Relaxed crystal structures

LiZr5Sb3 (P63/mcm), relaxed in r2SCAN:
{"group": "P6_3/mcm", "cell": {"a": 8.629, "c": 5.859}, "sites": [["Zr", "4d", "1/3", "2/3", 0], ["Zr", "6g", 0.2771, 0, 0.25], ["Sb", "6g", 0.6235, 0, 0.25], ["Li", "2b", 0, 0, 0]]}

Zr8Ti (P-62m), relaxed in r2SCAN:
{"group": "P-62m", "cell": {"a": 8.641, "c": 3.136}, "sites": [["Ti", "1a", 0, 0, 0], ["Zr", "2c", "1/3", "2/3", 0], ["Zr", "3f", 0.3323, 0, 0], ["Zr", "3g", 0.6776, 0, 0.5]]}

Zr8Ti (Pmma), relaxed in r2SCAN:
{"group": "Pmma", "cell": {"a": 4.996, "b": 3.134, "c": 25.857}, "sites": [["Ti", "2f", 0.25, 0.5, 0.0271], ["Zr", "2e", 0.25, 0, 0.9267], ["Zr", "2f", 0.25, 0.5, 0.1333], ["Zr", "2f", 0.25, 0.5, 0.8106], ["Zr", "2e", 0.25, 0, 0.2452], ["Zr", "2f", 0.25, 0.5, 0.6978], ["Zr", "2f", 0.25, 0.5, 0.3587], ["Zr", "2e", 0.25, 0, 0.5849], ["Zr", "2f", 0.25, 0.5, 0.4718]]}

Zr7Sn (Pm-3), no spin, relaxed in r2SCAN:
{"group": "Pm-3", "cell": {"a": 5.675}, "sites": [["Sn", "1a", 0, 0, 0], ["Zr", "1b", 0.5, 0.5, 0.5], ["Zr", "6f", 0.2502, 0, 0.5]]}

Zr9Ti (Amm2), relaxed in r2SCAN:
{"group": "Amm2", "cell": {"a": 5.109, "b": 3.219, "c": 27.85}, "sites": [["Ti", "2a", 0, 0, 0], ["Zr", "2a", 0, 0, 0.1982], ["Zr", "2a", 0, 0, 0.4028], ["Zr", "2a", 0, 0, 0.5958], ["Zr", "2a", 0, 0, 0.8004], ["Zr", "2b", 0.5, 0, 0.0644], ["Zr", "2b", 0.5, 0, 0.2658], ["Zr", "2b", 0.5, 0, 0.4684], ["Zr", "2b", 0.5, 0, 0.6648], ["Zr", "2b", 0.5, 0, 0.867]]}

Zr8Ti (Pmmm), relaxed in r2SCAN:
{"group": "Pmmm", "cell": {"a": 14.956, "b": 8.649, "c": 3.133}, "sites": [["Ti", "2n", 0, 0.3345, 0.5], ["Zr", "1a", 0, 0, 0], ["Zr", "2k", 0.1532, 0.5, 0], ["Zr", "4z", 0.1633, 0.1691, 0.5], ["Zr", "2i", 0.3315, 0, 0], ["Zr", "4z", 0.3308, 0.3345, 0.5], ["Zr", "1f", 0.5, 0.5, 0], ["Zr", "2p", 0.5, 0.1668, 0.5]]}
